Relaxed point defects in InN (P42/mnm)

Each is one defect in a periodic cell, named by the atoms that it adds and removes. Nearby atoms may have rearranged, and its site needn't be the most stable one. Unless it was free, the lattice is the bulk crystal's, which may come from another functional.

N in place of one In atom (In31N33, charge +3, atomic moments summing to 0.6 μB), loosely relaxed in r2SCAN+rVV10:
64
Lattice="6.0391 6.0391 -7.0898 6.0391 -6.0391 -7.0898 -6.0391 6.0391 -7.0898" pbc="T T T"
In 4.913 4.892 -17.717
N 7.101 4.971 -17.737
N 4.916 7.1 -17.721
In 10.079 1.941 -16.048
N 7.905 1.961 -16.002
N 4.06 4.003 -15.956
In 4.22 1.853 -15.92
In 1.905 4.103 -15.87
In 4.082 7.968 -15.944
N 1.877 8.117 -15.924
N 1.844 1.617 -15.387
N 1.646 0.958 -14.192
N 5.011 1.021 -14.191
In 7.198 1.115 -14.19
N 10.618 1.056 -14.191
In 4.924 4.908 -14.192
N 1.047 5 -14.191
N 4.915 7.097 -14.192
In 1.043 7.201 -14.191
N 1.841 1.618 -12.999
In 4.22 1.853 -12.462
In 1.902 4.097 -12.513
N 1.878 8.115 -12.458
N 7.906 1.963 -12.381
N 4.058 4.002 -12.431
In 4.084 7.967 -12.439
In 10.08 1.941 -12.335
In 1.047 1.077 -10.708
In -1.071 4.904 -10.657
N 1.128 4.934 -10.711
In 4.911 4.892 -10.67
N 4.916 7.1 -10.661
In 1.07 7.183 -10.705
In 4.97 -1.135 -10.638
N 7.169 -1.103 -10.584
N 4.909 1.049 -10.648
In 7.109 1.147 -10.589
N 7.098 4.972 -10.647
N -1.131 7.088 -10.645
N 1.906 1.968 -8.958
In 1.909 -1.877 -8.87
N 4.096 -1.939 -8.885
In 4.102 1.891 -8.871
N -1.896 4.114 -8.863
In 1.972 4.165 -8.899
In -4.045 4.278 -8.9
N 4.191 4.092 -8.842
In 4.894 -1.115 -7.102
N 1.069 -1.048 -7.102
N 4.903 1.059 -7.101
In 1.072 1.154 -7.102
In -0.999 4.882 -7.103
N 1.174 4.964 -7.103
In 4.982 5.007 -7.104
N -4.667 5.638 -7.103
N 4.192 4.093 -5.366
In 1.909 -1.875 -5.332
N 4.095 -1.939 -5.32
In 4.102 1.893 -5.333
N -1.895 4.114 -5.343
In 1.973 4.164 -5.307
In -4.045 4.275 -5.304
N 1.905 1.968 -5.247
In 1.047 1.079 -3.494

In in place of one N atom (In33N31, charge +2), loosely relaxed in r2SCAN+rVV10:
64
Lattice="6.0391 6.0391 -7.0898 6.0391 -6.0391 -7.0898 -6.0391 6.0391 -7.0898" pbc="T T T"
N 4.879 7.019 -17.751
In 4.917 4.817 -17.722
N 7.114 4.924 -17.693
In 4.107 1.791 -15.956
In 10.128 1.88 -15.952
N 7.951 1.961 -15.997
N 1.902 1.797 -15.925
In 1.89 3.984 -15.91
N 4.09 3.975 -15.947
N 1.909 7.985 -15.82
In 1.016 0.973 -14.182
N 4.977 1.039 -14.18
N 10.934 1.026 -14.181
In 7.16 1.152 -14.182
In 5.027 4.691 -14.183
In 2.404 6.427 -14.184
N 4.701 6.978 -14.182
In 0.462 8.477 -14.189
N 0.973 10.71 -14.183
N 1.91 7.983 -12.551
In 1.877 3.98 -12.463
N 1.903 1.791 -12.438
In 4.106 1.794 -12.406
In 10.127 1.88 -12.41
N 7.95 1.961 -12.368
N 4.083 3.977 -12.422
In -1.021 4.904 -10.677
N 7.109 4.926 -10.674
N 1.158 4.973 -10.714
N -1.101 7.07 -10.662
In 1.093 7.184 -10.707
In 5.014 -1.134 -10.596
N 7.194 -1.067 -10.561
N 4.936 1.031 -10.61
In 1.016 1.064 -10.643
In 7.128 1.144 -10.571
In 4.91 4.816 -10.645
N 4.878 7.02 -10.612
In -3.983 4.25 -8.951
In 3.93 1.759 -8.901
N 1.763 1.947 -8.858
In -1.843 1.964 -8.943
N 4.117 3.956 -8.866
N -1.835 4.106 -8.873
In 1.925 4.133 -8.902
N 4.175 -1.967 -8.831
In 1.974 -1.894 -8.848
In 5.116 -1.162 -7.088
N 1.112 -1.074 -7.093
N 4.881 1.039 -7.091
In 0.954 1.093 -7.091
In -0.981 4.915 -7.093
N 1.199 4.993 -7.093
In 4.706 4.952 -7.093
N 4.172 -1.968 -5.347
In 1.974 -1.893 -5.337
In 3.933 1.762 -5.281
N 1.765 1.947 -5.324
N 4.116 3.958 -5.318
N -1.834 4.106 -5.312
In 1.924 4.133 -5.284
In -1.838 1.965 -5.242
In -3.983 4.246 -5.238
In 1.016 1.065 -3.54

In in place of one N atom (In33N31, charge +4), loosely relaxed in r2SCAN+rVV10:
64
Lattice="6.0391 6.0391 -7.0898 6.0391 -6.0391 -7.0898 -6.0391 6.0391 -7.0898" pbc="T T T"
In 4.951 4.835 -17.752
N 4.901 7.03 -17.76
In 4.143 1.783 -15.956
N 7.945 1.944 -16.003
In 10.122 1.873 -15.951
In 2 4.01 -16.009
N 4.165 3.97 -15.974
N 1.928 1.853 -15.921
N 1.906 7.921 -15.79
In 1.031 1.019 -14.182
N 4.977 1.017 -14.183
N 10.954 1.036 -14.182
In 7.158 1.141 -14.182
In 5.05 4.672 -14.183
In 2.341 6.35 -14.182
N 4.638 6.898 -14.183
In 0.456 8.486 -14.182
N 0.982 10.716 -14.182
N 1.907 7.92 -12.573
In 4.144 1.783 -12.409
N 1.929 1.853 -12.443
N 7.944 1.945 -12.361
In 10.121 1.872 -12.414
In 2.001 4.01 -12.355
N 4.166 3.971 -12.392
In 1.031 1.087 -10.661
In -1.036 4.89 -10.678
N 1.135 4.966 -10.697
N -1.103 7.054 -10.672
In 1.087 7.169 -10.712
N 1.103 -1.095 -10.636
In 5.003 -1.15 -10.598
N 7.173 -1.074 -10.579
N 4.935 1.015 -10.602
In 7.126 1.129 -10.561
In 4.952 4.834 -10.613
N 4.901 7.03 -10.605
In 1.941 -1.92 -8.876
In 3.923 1.812 -8.934
In -1.838 1.926 -8.933
N 1.755 1.947 -8.858
N 4.093 3.992 -8.866
N -1.837 4.066 -8.878
In 1.898 4.141 -8.883
In -3.969 4.223 -8.931
N 4.159 -1.967 -8.832
N 1.136 -1.086 -7.093
In 4.824 -1.009 -7.093
In 0.979 1.069 -7.092
N 4.832 1.129 -7.092
In -1.006 4.893 -7.093
N 1.163 4.991 -7.093
In 4.708 4.968 -7.093
N 4.158 -1.967 -5.354
In 1.94 -1.919 -5.309
In 3.924 1.812 -5.25
In -1.84 1.925 -5.252
N 1.756 1.947 -5.326
N 4.093 3.993 -5.32
N -1.837 4.066 -5.308
In 1.898 4.141 -5.303
In -3.968 4.224 -5.254
N 1.103 -1.094 -3.549
In 1.03 1.088 -3.524

In in place of one N atom (In33N31, charge +6), loosely relaxed in r2SCAN+rVV10:
64
Lattice="6.0391 6.0391 -7.0898 6.0391 -6.0391 -7.0898 -6.0391 6.0391 -7.0898" pbc="T T T"
In 5.087 4.911 -17.757
N 4.955 7.067 -17.714
In 2.235 4.208 -16.227
In 10.002 1.666 -16.017
N 7.882 1.934 -15.961
In 7.925 4.055 -16.033
In 4.12 1.826 -15.944
N 4.316 4.026 -15.941
N 1.925 7.92 -15.942
In 4.132 7.862 -15.938
N 1.81 2.116 -15.836
In 1.379 0.838 -14.165
N 4.844 0.964 -14.182
In 7.027 1.135 -14.177
In 5.114 4.926 -14.179
N 5.005 7.053 -14.18
In 0.916 7.469 -14.18
N 1.152 10.846 -14.18
N 1.848 2.081 -12.492
In 10.018 1.681 -12.351
In 4.131 1.82 -12.41
N 7.892 1.94 -12.398
N 4.313 4.023 -12.422
N 1.921 7.92 -12.415
In 4.128 7.862 -12.425
In 7.925 4.061 -12.325
In 2.224 4.182 -12.136
N 1.221 -0.996 -10.66
In -1.071 4.83 -10.709
N 4.951 7.066 -10.65
In 0.996 7.176 -10.659
In 4.967 -1.205 -10.572
N 7.14 -1.022 -10.629
N 4.875 0.997 -10.616
In 7.042 1.141 -10.611
In 1.078 1.215 -10.637
In 5.085 4.911 -10.611
N 1.101 5.013 -10.645
N -1.175 7.033 -10.648
N 1.919 2.049 -8.887
In 4.085 2.017 -8.942
N -1.853 4.001 -8.911
In -4.004 4.098 -8.9
N 4.127 4.184 -8.876
In 1.933 4.229 -8.832
N 4.335 -2.079 -8.691
N 5.045 -4.897 -7.094
In 5.807 -2.824 -7.127
N 1.503 -0.932 -7.09
In 3.839 -0.653 -7.094
N 4.847 1.18 -7.089
In 1.094 1.303 -7.083
In -1.085 4.813 -7.094
In 5.004 4.902 -7.093
N 1.08 5.021 -7.09
N 4.359 -2.08 -5.511
N 1.916 2.05 -5.278
N -1.853 4.002 -5.278
In -4.005 4.095 -5.28
In 1.935 4.23 -5.35
N 4.128 4.18 -5.31
In 4.083 2.013 -5.237
N 1.221 -0.988 -3.517
In 1.069 1.226 -3.525
